Relaxed point defects in AgAuSc2O4 (P-6m2)

Each is one defect in a periodic cell, named by the atoms that it adds and removes. Nearby atoms may have rearranged, and its site needn't be the most stable one. Unless it was free, the lattice is the bulk crystal's, which may come from another functional.

N in place of one O atom (Ag9Au9NO35Sc18, charge +1), loosely relaxed in r2SCAN:
72
Lattice="9.6596 0 0 4.8298 8.3654 0 0 0 12.2894" pbc="T T T"
Ag 8.067 4.624 0.013
Ag 12.95 7.443 0.013
Ag 6.396 1.836 0.051
Ag 9.694 1.83 0.057
O 3.258 1.918 1.921
O 6.353 7.389 2.027
O 9.79 7.435 2.04
O 4.853 4.615 2.077
O 8.09 4.61 2.088
O 11.313 4.722 2.052
O 13.043 7.475 2.094
O 6.382 1.809 2.172
O 9.735 1.796 2.167
Sc 8.042 8.284 2.668
Sc 1.67 2.857 3.005
Sc 11.458 8.292 2.969
Sc 4.78 2.824 3.104
Sc 8.079 2.773 3.135
Sc 6.481 5.53 3.12
Sc 3.279 5.584 3.099
Sc 9.701 5.577 3.163
Sc 4.943 8.36 3.271
O 8.076 6.551 4.004
O 8.079 0.896 4.131
O 6.44 3.679 4.112
O 9.706 3.708 4.096
O 3.228 3.804 4.096
O 4.893 6.481 4.134
O 11.325 6.558 4.096
N 2.186 1.065 4.208
O 3.801 1.113 4.256
Au 1.619 0.934 6.119
Au 9.661 3.708 6.148
Au 3.207 3.784 6.146
Au 8.053 6.484 6.074
Au 11.278 6.548 6.145
Au 4.529 0.945 6.171
Au 8.036 0.916 6.176
Au 6.434 3.682 6.156
Au 4.846 6.49 6.177
O 8.035 6.48 8.13
O 1.537 0.913 8.181
O 4.872 0.909 8.168
O 8.036 0.929 8.212
O 3.207 3.715 8.184
O 6.443 3.694 8.193
O 9.629 3.695 8.186
O 4.812 6.498 8.208
O 11.267 6.502 8.182
Sc 8.034 8.343 9.138
Sc 4.827 2.777 9.181
Sc 8.037 2.777 9.25
Sc 11.243 2.776 9.181
Sc 6.434 5.559 9.18
Sc 9.644 5.563 9.165
Sc 12.865 5.56 9.207
Sc 11.265 8.35 9.213
Sc 14.469 8.355 9.222
O 3.205 1.831 10.147
O 4.825 4.628 10.22
O 11.246 4.635 10.211
O 8.041 4.652 10.233
O 6.45 7.42 10.193
O 9.628 7.42 10.19
O 12.862 7.415 10.247
O 6.417 1.845 10.257
O 9.651 1.85 10.265
Ag 3.227 1.901 12.179
Ag 6.389 7.389 12.244
Ag 9.72 7.417 12.244
Ag 4.843 4.618 12.286
Ag 11.271 4.672 12.272

N in place of one O atom (Ag9Au9NO35Sc18, atomic moments summing to 0.6 μB), loosely relaxed in r2SCAN:
72
Lattice="9.6596 0 0 4.8298 8.3654 0 0 0 12.2894" pbc="T T T"
Ag 9.629 1.88 0.002
Ag 4.836 4.572 0.012
Ag 12.888 7.458 0.023
Ag 3.469 1.882 0.131
Ag 11.291 4.584 0.078
O 2.014 1.694 1.857
N 10.03 1.771 2.002
O 8.104 4.68 2.037
O 6.521 1.866 2.06
O 4.893 4.632 2.092
O 6.416 7.334 2.066
O 12.893 7.432 2.099
O 9.682 7.457 2.055
O 11.289 4.627 2.178
Sc 8.195 2.78 2.906
Sc 3.149 0.014 2.95
Sc 6.455 0.018 3.112
Sc 3.254 5.567 3.051
Sc 6.507 5.574 3.127
Sc 9.691 5.628 3.077
Sc 5.027 2.852 3.161
Sc 4.866 8.307 3.175
Sc 11.25 2.854 3.498
O 4.742 0.98 3.987
O 8.107 0.978 4.054
O 3.357 3.694 4.107
O 6.599 3.683 4.081
O 4.863 6.437 4.138
O 11.308 6.532 4.113
O 8.075 6.587 4.073
O 1.657 0.849 4.208
O 9.562 3.777 4.151
Au 8.071 0.946 6.108
Au 4.79 0.953 6.067
Au 6.501 3.714 6.128
Au 8.069 6.544 6.126
Au 1.61 0.889 6.218
Au 3.265 3.72 6.162
Au 9.628 3.747 6.186
Au 4.83 6.48 6.177
Au 11.283 6.526 6.155
O 4.824 0.936 8.124
O 1.581 0.949 8.235
O 8.051 0.933 8.155
O 3.19 3.749 8.197
O 6.425 3.736 8.163
O 9.674 3.731 8.211
O 4.805 6.519 8.212
O 8.05 6.516 8.173
O 11.271 6.498 8.193
Sc 3.217 0.029 9.196
Sc 6.43 0.014 9.155
Sc 9.641 0.013 9.226
Sc 4.807 2.79 9.183
Sc 8.037 2.797 9.176
Sc 6.431 5.591 9.184
Sc 9.653 5.59 9.214
Sc 11.271 2.796 9.262
Sc 12.866 5.586 9.251
O 3.229 1.868 10.206
O 6.43 1.862 10.175
O 9.615 1.876 10.226
O 4.832 4.648 10.222
O 8.034 4.656 10.201
O 6.438 7.441 10.217
O 9.657 7.459 10.196
O 12.854 7.459 10.238
O 11.257 4.661 10.277
Ag 6.387 1.866 12.26
Ag 8.075 4.657 12.26
Ag 6.432 7.416 12.284
Ag 9.642 7.528 12.266

N in place of one O atom (Ag19Au19NO75Sc38, charge -1), loosely relaxed in r2SCAN:
152
Lattice="-3.2199 -5.577 12.2894 -11.2695 -8.3654 0 1.6099 -13.9424 0" pbc="T T T"
Ag -9.667 -20.446 0.009
Ag -8.05 -17.656 0.006
Ag -4.824 -17.663 0.004
Ag -6.444 -14.866 0.004
Ag -3.218 -14.871 0.006
Ag -0.003 -14.875 0.005
Ag -9.659 -9.304 0.009
Ag -6.435 -9.296 0.001
Ag -8.041 -6.503 0.01
Ag -3.218 -3.721 -0.001
O -9.67 -20.443 2.074
O -6.428 -20.442 2.075
O -4.822 -17.658 2.068
O -8.048 -17.639 2.067
O -9.659 -14.863 2.064
O -6.437 -14.864 2.07
O -3.226 -14.877 2.071
O -0.016 -14.883 2.067
O -11.269 -12.09 2.062
O -8.049 -12.09 2.062
O -4.822 -12.089 2.064
O -1.614 -12.082 2.062
O -9.659 -9.307 2.074
O -6.422 -9.304 2.063
O -3.212 -9.297 2.061
O -0.004 -9.291 2.06
O -4.823 -6.503 2.062
O -1.608 -6.505 2.065
O -3.225 -3.723 2.066
Sc -4.835 -19.524 3.094
Sc -9.653 -16.734 3.077
Sc -6.444 -16.735 3.081
Sc -3.219 -16.734 3.099
Sc -11.268 -13.94 3.093
Sc -8.048 -13.939 3.095
Sc -4.828 -13.942 3.097
Sc -1.602 -13.946 3.079
Sc -3.217 -11.155 3.09
Sc 0.005 -11.157 3.09
Sc -9.659 -11.147 3.091
Sc -6.44 -11.146 3.075
Sc -4.837 -8.369 3.075
Sc -1.607 -8.365 3.09
Sc -3.219 -5.578 3.093
Sc -1.607 -2.782 3.079
Sc -9.626 -22.288 3.168
Sc -8.05 -19.558 3.167
Sc -8.084 -8.345 3.167
O -9.688 -18.562 4.105
O -6.413 -18.563 4.108
O -11.269 -15.8 4.097
O -8.05 -15.798 4.1
O -4.83 -15.801 4.101
O -1.61 -15.804 4.102
O -9.66 -13.018 4.102
O -6.437 -13.011 4.099
O -3.219 -13.013 4.099
O -0.038 -13.003 4.107
O -11.279 -10.263 4.108
O -8.039 -10.262 4.105
O -4.826 -10.226 4.097
O -1.615 -10.221 4.098
O -6.401 -7.429 4.107
O -3.218 -7.439 4.096
O -4.824 -4.648 4.103
O -1.611 -4.649 4.099
N -8.05 -21.378 4.15
Au -11.28 -21.374 6.148
Au -8.051 -21.379 6.138
Au -9.669 -18.582 6.147
Au -6.431 -18.582 6.148
Au -3.215 -18.592 6.146
Au -11.269 -15.8 6.141
Au -8.049 -15.799 6.141
Au -4.827 -15.803 6.143
Au -1.607 -15.804 6.145
Au -9.663 -13.015 6.145
Au -6.437 -13.012 6.141
Au -3.22 -13.01 6.141
Au -8.046 -10.236 6.147
Au -4.825 -10.224 6.14
Au -1.612 -10.224 6.141
Au -6.427 -7.433 6.148
Au -3.217 -7.434 6.141
Au -1.609 -4.649 6.144
Au -11.27 -10.24 6.15
O -9.659 -24.167 8.197
O -11.267 -21.378 8.194
O -8.05 -21.378 8.219
O -9.658 -18.591 8.192
O -6.439 -18.592 8.193
O -3.216 -18.591 8.192
O -11.27 -15.8 8.187
O -8.05 -15.802 8.186
O -4.827 -15.803 8.187
O -1.605 -15.802 8.191
O -12.879 -13.013 8.191
O -9.663 -13.014 8.191
O -6.44 -13.013 8.185
O -3.219 -13.014 8.186
O -8.051 -10.224 8.193
O -4.83 -10.224 8.186
O -1.611 -10.225 8.186
O -6.44 -7.435 8.194
O -3.22 -7.433 8.188
Sc -11.267 -25.097 9.204
Sc -9.652 -22.303 9.199
Sc -6.446 -22.304 9.196
Sc -11.269 -19.518 9.194
Sc -8.049 -19.525 9.198
Sc -4.828 -19.519 9.199
Sc -12.88 -16.73 9.192
Sc -9.659 -16.731 9.194
Sc -6.439 -16.732 9.192
Sc -3.216 -16.731 9.195
Sc -11.272 -13.943 9.2
Sc -8.05 -13.943 9.192
Sc -4.829 -13.943 9.19
Sc -1.607 -13.942 9.195
Sc -9.661 -11.155 9.198
Sc -6.44 -11.153 9.193
Sc -3.22 -11.155 9.192
Sc -4.83 -8.366 9.195
Sc -3.217 -5.577 9.201
O -11.272 -23.239 10.224
O -8.049 -23.246 10.227
O -12.882 -20.448 10.217
O -9.667 -20.443 10.227
O -6.431 -20.444 10.228
O -11.271 -17.658 10.216
O -8.049 -17.656 10.219
O -4.827 -17.657 10.217
O -1.61 -17.661 10.226
O -12.879 -14.875 10.225
O -9.659 -14.872 10.219
O -6.438 -14.872 10.215
O -3.22 -14.871 10.215
O -11.269 -12.087 10.227
O -8.048 -12.087 10.217
O -4.829 -12.085 10.216
O -6.436 -9.297 10.22
O -3.218 -9.297 10.216
O -4.826 -6.508 10.222
Ag -12.878 -20.444 12.287
Ag -11.27 -17.665 12.285
Ag -8.048 -17.66 12.287
Ag -4.829 -17.658 12.285
Ag -6.437 -14.873 12.284
Ag -3.224 -14.869 12.283
Ag -8.046 -12.085 12.285
Ag -4.828 -12.085 12.286
Ag -3.218 -9.3 12.285
